Relaxed surfaces of EuBa15Sc16O40 (Pm)

Miller indices refer to the conventional cell with roughly a = 11.9 Å, b = 8.0 Å, c = 11.8 Å, beta = 90.0°. A slab's termination, or an adsorbate's site, needn't be the most stable one. Unless it was free, the lattice is the bulk crystal's, which may come from another functional.

A (201) slab (30 Ba, 2 Eu, 80 O and 32 Sc atoms, net moment 14 μB), relaxed in r2SCAN with the first 64 atoms held:
144
Lattice="7.9819 0 0 0 26.4198 0 0 0 25.4742" pbc="T T F"
Sc 2.003 8.481 10.636
Sc 5.979 8.481 10.636
Ba 3.991 15.157 10.625
Ba 3.991 1.927 10.652
Ba 0 1.964 10.654
Ba 0 15.153 10.651
Sc 1.989 21.704 10.671
Sc 5.993 21.704 10.671
O 0 8.631 11.161
O 3.991 8.665 11.214
O 3.991 21.868 11.177
O 1.946 0.117 11.334
O 6.036 0.117 11.334
O 1.981 13.295 11.313
O 6.001 13.295 11.313
O 0 21.892 11.269
O 2.019 6.575 11.576
O 5.963 6.575 11.576
O 1.996 19.767 11.551
O 5.986 19.767 11.551
Sc 2.002 4.668 12.047
Sc 5.98 4.668 12.047
Ba 0 11.208 11.99
Ba 3.991 11.217 11.997
Sc 1.996 17.86 12.036
Sc 5.985 17.86 12.036
Ba 3.991 24.439 11.987
Eu 0 24.244 12.068
O 0 4.157 12.23
O 0 17.325 12.245
O 3.991 17.314 12.224
O 3.991 4.09 12.265
O 3.991 0.917 13.24
O 0 1.088 13.238
O 0 14.208 13.238
O 3.991 14.208 13.209
Sc 1.957 0.435 13.401
Sc 6.025 0.435 13.401
Sc 1.997 13.664 13.42
Sc 5.985 13.664 13.42
Ba 0 7.113 13.481
Ba 3.991 7.119 13.495
Ba 0 20.302 13.483
Ba 3.991 20.332 13.472
O 1.885 24.93 13.807
O 6.097 24.93 13.807
O 2.005 11.759 13.897
O 5.977 11.759 13.897
O 1.987 5.082 14.143
O 5.995 5.082 14.143
O 2.013 18.246 14.129
O 5.969 18.246 14.129
O 0 9.68 14.209
O 0 22.865 14.205
O 3.991 22.931 14.287
O 3.991 9.653 14.354
Ba 0 3.179 14.822
Ba 3.991 3.154 14.816
Ba 0 16.382 14.826
Ba 3.991 16.373 14.807
Sc 1.985 23.05 14.803
Sc 5.997 23.05 14.803
Sc 1.962 9.839 14.858
Sc 6.02 9.839 14.858
O 0 3.758 7.886
O 3.991 3.76 7.867
O 0 16.993 7.859
O 3.991 16.982 7.871
Sc 1.999 3.203 8.204
Sc 5.983 3.203 8.204
Sc 1.992 16.425 8.188
Sc 5.99 16.425 8.188
Ba 0 9.797 8.434
Ba 3.991 9.817 8.428
Ba 0 23.032 8.452
Ba 3.991 23.024 8.488
O 2.006 1.397 8.832
O 5.976 1.397 8.832
O 2.011 7.871 8.798
O 5.97 7.871 8.798
O 1.989 14.618 8.814
O 5.993 14.618 8.814
O 1.99 21.134 8.814
O 5.992 21.134 8.814
O 0 25.487 8.937
O 0 12.269 8.976
O 3.991 12.283 8.996
O 3.991 25.459 9.097
Ba 3.991 5.889 9.443
Sc 1.99 12.658 9.427
Sc 5.991 12.658 9.427
Ba 0 5.882 9.474
Ba 0 19.097 9.455
Ba 3.991 19.104 9.467
Sc 1.962 25.864 9.473
Sc 6.019 25.864 9.473
O 2.006 4.053 10.031
O 5.976 4.053 10.031
O 1.997 10.501 10.043
O 5.985 10.501 10.043
O 1.99 17.262 10.017
O 5.992 17.262 10.017
O 1.929 23.734 10.161
O 6.053 23.734 10.161
O 1.994 1.037 15.445
O 5.988 1.037 15.445
O 2.009 14.277 15.441
O 5.972 14.277 15.441
O 1.996 21.042 15.407
O 5.985 21.042 15.407
O 1.917 7.833 15.453
O 6.065 7.833 15.453
Ba 3.991 12.438 15.993
Sc 2.003 18.876 16.022
Sc 5.979 18.876 16.022
Ba 0 25.637 16.013
Ba 3.991 25.667 15.969
Sc 1.997 5.675 16.052
Sc 5.985 5.675 16.052
Ba 0 12.419 16.058
O 3.991 6.09 16.438
O 0 19.26 16.445
O 0 6.086 16.55
O 3.991 19.28 16.468
O 2.006 3.708 16.623
O 5.976 3.708 16.623
O 2.004 16.926 16.635
O 5.978 16.926 16.635
O 1.97 23.675 16.639
O 6.011 23.675 16.639
O 1.925 10.433 16.687
O 6.057 10.433 16.687
Eu 0 8.406 16.805
Ba 0 21.722 17.026
Ba 3.991 21.75 17.015
Ba 3.991 8.555 17.072
Sc 1.994 1.898 17.263
Sc 5.987 1.898 17.263
Sc 2.001 15.117 17.266
Sc 5.981 15.117 17.266
O 3.991 1.342 17.585
O 0 1.359 17.594
O 0 14.576 17.588
O 3.991 14.557 17.597

A (001) slab (15 Ba, 1 Eu, 40 O and 16 Sc atoms, net moment 7 μB), relaxed in r2SCAN with the first 28 atoms held:
72
Lattice="7.9819 0 0 0 11.9106 0 0 0 27.6143" pbc="T T F"
Ba 0 1.403 12.31
Ba 3.991 1.426 12.331
Sc 1.989 4.545 12.284
Sc 5.993 4.545 12.284
Ba 0 7.37 12.327
Ba 3.991 7.36 12.338
Sc 2.003 10.525 12.258
Sc 5.979 10.525 12.258
O 0 10.125 12.628
O 0 4.097 12.724
O 3.991 4.168 12.66
O 3.991 10.093 12.684
O 1.998 0.043 13.811
O 5.984 0.043 13.811
O 1.918 5.9 13.89
O 6.064 5.9 13.89
O 0 1.92 14.921
O 0 7.883 14.945
O 3.991 1.877 15.017
O 3.991 7.742 14.986
Eu 0 4.451 15.182
Ba 3.991 4.611 15.32
Ba 0 10.554 15.302
Ba 3.991 10.552 15.313
Sc 1.985 1.471 15.357
Sc 5.997 1.471 15.357
Sc 1.962 7.377 15.381
Sc 6.02 7.377 15.381
O 5.991 3.41 8.36
O 5.988 9.347 8.37
O 3.923 1.294 9.042
O 0.065 1.274 9.057
O 0.07 7.233 9.073
O 3.928 7.214 9.075
Sc 5.985 1.733 9.352
Ba 4.088 4.482 9.426
Ba 7.892 4.492 9.39
Sc 5.985 7.68 9.375
Ba 4.077 10.448 9.375
Ba 7.891 10.44 9.406
Sc 1.997 1.481 9.57
Sc 1.999 7.425 9.594
O 5.966 11.755 10.713
O 1.989 3.033 10.769
O 6.006 5.806 10.76
O 2.011 8.981 10.778
O 1.987 5.959 10.916
O 2.019 11.903 10.861
O 5.984 2.799 11.085
O 5.972 8.743 11.108
O 1.872 3.305 16.433
O 2.015 9.179 16.528
O 6.013 0.072 16.747
O 6.087 3.011 16.799
O 6.123 6.002 16.752
O 1.982 0.242 16.9
O 1.946 6.185 16.946
O 5.977 8.931 16.862
Sc 6.043 4.53 18.029
Sc 5.993 10.493 18.044
Ba 3.926 1.536 18.211
Sc 1.961 4.302 18.207
Ba 3.903 7.468 18.203
Ba 0.088 1.515 18.259
Ba 0.085 7.468 18.3
Sc 2.005 10.236 18.264
O 4.067 4.703 18.448
O 4.063 10.718 18.553
O 7.922 10.674 18.574
O 7.923 4.735 18.675
O 2.019 2.61 19.192
O 2.031 8.573 19.268
